Relaxed crystal structures

Ca3Nb2S7 (Cmc21), relaxed in r2SCAN+rVV10:
{"group": "Cmc2_1", "cell": {"a": 23.151, "b": 6.452, "c": 6.991}, "sites": [["Nb", "8b", 0.1019, 0.2464, 0], ["Ca", "4a", 0, 0.2826, 0.6093], ["Ca", "8b", 0.1865, 0.2506, 0.4222], ["S", "4a", 0, 0.1446, 0.9967], ["S", "8b", 0.0769, 0.4335, 0.3255], ["S", "8b", 0.121, 0.0594, 0.7094], ["S", "8b", 0.2035, 0.3494, 0.0423]]}

Ca3Ru2O7 (Cmc21), relaxed in r2SCAN+rVV10:
{"group": "Cmc2_1", "cell": {"a": 19.419, "b": 5.352, "c": 5.532}, "sites": [["Ru", "8b", 0.0988, 0.2476, 0], ["Ca", "4a", 0, 0.2661, 0.5599], ["Ca", "8b", 0.1885, 0.2562, 0.4442], ["O", "4a", 0, 0.162, 0.9798], ["O", "8b", 0.0805, 0.4474, 0.2998], ["O", "8b", 0.1167, 0.0504, 0.7046], ["O", "8b", 0.1988, 0.3199, 0.0204]]}

NaCa2Ir2O7 (Cmc21), relaxed in r2SCAN+rVV10:
{"group": "Cmc2_1", "cell": {"a": 19.401, "b": 5.327, "c": 5.482}, "sites": [["Ir", "8b", 0.0963, 0.2507, 0], ["Na", "4a", 0, 0.2644, 0.5581], ["Ca", "8b", 0.1889, 0.2538, 0.4432], ["O", "4a", 0, 0.1589, 0.9836], ["O", "8b", 0.0803, 0.4375, 0.31], ["O", "8b", 0.1198, 0.0505, 0.7041], ["O", "8b", 0.1973, 0.3202, 0.0163]]}

NaY2Rh2O7 (Cmc21), relaxed in r2SCAN+rVV10:
{"group": "Cmc2_1", "cell": {"a": 18.765, "b": 5.521, "c": 5.52}, "sites": [["Rh", "8b", 0.0948, 0.2483, 0], ["Na", "4a", 0, 0.2796, 0.5615], ["Y", "8b", 0.1818, 0.2654, 0.4561], ["O", "4a", 0, 0.1277, 0.9674], ["O", "8b", 0.0826, 0.4418, 0.3102], ["O", "8b", 0.1278, 0.0316, 0.7217], ["O", "8b", 0.2052, 0.3406, 0.0375]]}

Ca2LaRu2O7 (Cmc21), relaxed in r2SCAN+rVV10:
{"group": "Cmc2_1", "cell": {"a": 19.851, "b": 5.433, "c": 5.558}, "sites": [["Ru", "8b", 0.1037, 0.2464, 0], ["La", "4a", 0, 0.2587, 0.5477], ["Ca", "8b", 0.1899, 0.2631, 0.4493], ["O", "4a", 0, 0.1731, 0.9856], ["O", "8b", 0.0837, 0.451, 0.2928], ["O", "8b", 0.1162, 0.0545, 0.7036], ["O", "8b", 0.2017, 0.3201, 0.0294]]}

Ca2LaRh2O7 (Cmc21), relaxed in r2SCAN+rVV10:
{"group": "Cmc2_1", "cell": {"a": 19.887, "b": 5.372, "c": 5.585}, "sites": [["Rh", "8b", 0.1028, 0.2475, 0], ["La", "4a", 0, 0.2608, 0.5524], ["Ca", "8b", 0.1903, 0.2596, 0.4369], ["O", "4a", 0, 0.1724, 0.9834], ["O", "8b", 0.0831, 0.4471, 0.2985], ["O", "8b", 0.1177, 0.0621, 0.6922], ["O", "8b", 0.2008, 0.315, 0.0182]]}

Ca2LaMn2O7 (Cmc21), relaxed in r2SCAN:
{"group": "Cmc2_1", "cell": {"a": 19.107, "b": 5.484, "c": 5.403}, "sites": [["Mn", "8b", 0.1029, 0.2489, 0], ["La", "4a", 0, 0.2475, 0.5047], ["Ca", "8b", 0.1853, 0.2659, 0.4932], ["O", "4a", 0, 0.2002, 0.999], ["O", "8b", 0.0881, 0.494, 0.2563], ["O", "8b", 0.108, 0.0074, 0.7426], ["O", "8b", 0.1988, 0.3016, 0.0043]]}

Ca2BiRu2O7 (Cmc21), relaxed in r2SCAN+rVV10:
{"group": "Cmc2_1", "cell": {"a": 19.787, "b": 5.333, "c": 5.631}, "sites": [["Ru", "8b", 0.1028, 0.2453, 0], ["Bi", "4a", 0, 0.2607, 0.5563], ["Ca", "8b", 0.19, 0.2577, 0.4426], ["O", "4a", 0, 0.1489, 0.9678], ["O", "8b", 0.0818, 0.4386, 0.2982], ["O", "8b", 0.1159, 0.0632, 0.699], ["O", "8b", 0.201, 0.3209, 0.032]]}

SrCa2Ru2O7 (Cmc21), relaxed in r2SCAN+rVV10:
{"group": "Cmc2_1", "cell": {"a": 19.596, "b": 5.491, "c": 5.495}, "sites": [["Ru", "8b", 0.1011, 0.249, 0], ["Sr", "4a", 0, 0.2568, 0.5324], ["Ca", "8b", 0.1882, 0.2641, 0.459], ["O", "4a", 0, 0.1926, 0.996], ["O", "8b", 0.0883, 0.4618, 0.2883], ["O", "8b", 0.1162, 0.0393, 0.7114], ["O", "8b", 0.2002, 0.3118, 0.0164]]}

BaCa2Ru2O7 (Cmc21), relaxed in r2SCAN:
{"group": "Cmc2_1", "cell": {"a": 19.682, "b": 5.621, "c": 5.551}, "sites": [["Ru", "8b", 0.1038, 0.2491, 0], ["Ba", "4a", 0, 0.2531, 0.5069], ["Ca", "8b", 0.187, 0.2723, 0.4829], ["O", "4a", 0, 0.2166, 0.9998], ["O", "8b", 0.0966, 0.4854, 0.2651], ["O", "8b", 0.1171, 0.0167, 0.7332], ["O", "8b", 0.202, 0.3037, 0.0106]]}

Li2LaOs2O7 (Cmc21), relaxed in r2SCAN:
{"group": "Cmc2_1", "cell": {"a": 17.946, "b": 5.518, "c": 5.508}, "sites": [["Os", "8b", 0.1147, 0.2496, 0], ["La", "4a", 0, 0.2536, 0.5243], ["Li", "8b", 0.2376, -0.003, 0.2506], ["O", "4a", 0, 0.1925, 0.9958], ["O", "8b", 0.089, 0.475, 0.2735], ["O", "8b", 0.1191, 0.0461, 0.7022], ["O", "8b", 0.2171, 0.2933, 0.004]]}

BaCa2Ru2O7 (Cmc21), relaxed in r2SCAN+rVV10:
{"group": "Cmc2_1", "cell": {"a": 19.608, "b": 5.61, "c": 5.53}, "sites": [["Ru", "8b", 0.1037, 0.2489, 0], ["Ba", "4a", 0, 0.253, 0.5057], ["Ca", "8b", 0.1868, 0.2726, 0.4862], ["O", "4a", 0, 0.2165, 0], ["O", "8b", 0.0965, 0.4878, 0.2627], ["O", "8b", 0.1171, 0.0141, 0.7359], ["O", "8b", 0.2022, 0.3034, 0.0087]]}

BaCa2Ru2O7 (P42/mnm), relaxed in r2SCAN+rVV10:
{"group": "P4_2/mnm", "cell": {"a": 5.583, "c": 19.513}, "sites": [["Ba", "4f", 0.2481, 0.2481, 0], ["Ca", "8j", 0.2278, 0.2278, 0.1864], ["Ru", "8j", 0.2485, 0.2485, 0.396], ["O", "4e", 0, 0, 0.0928], ["O", "4e", 0, 0, 0.3784], ["O", "4g", 0.2742, 0.7258, 0], ["O", "8h", 0, 0.5, 0.107], ["O", "8j", 0.2916, 0.2916, 0.2974]]}
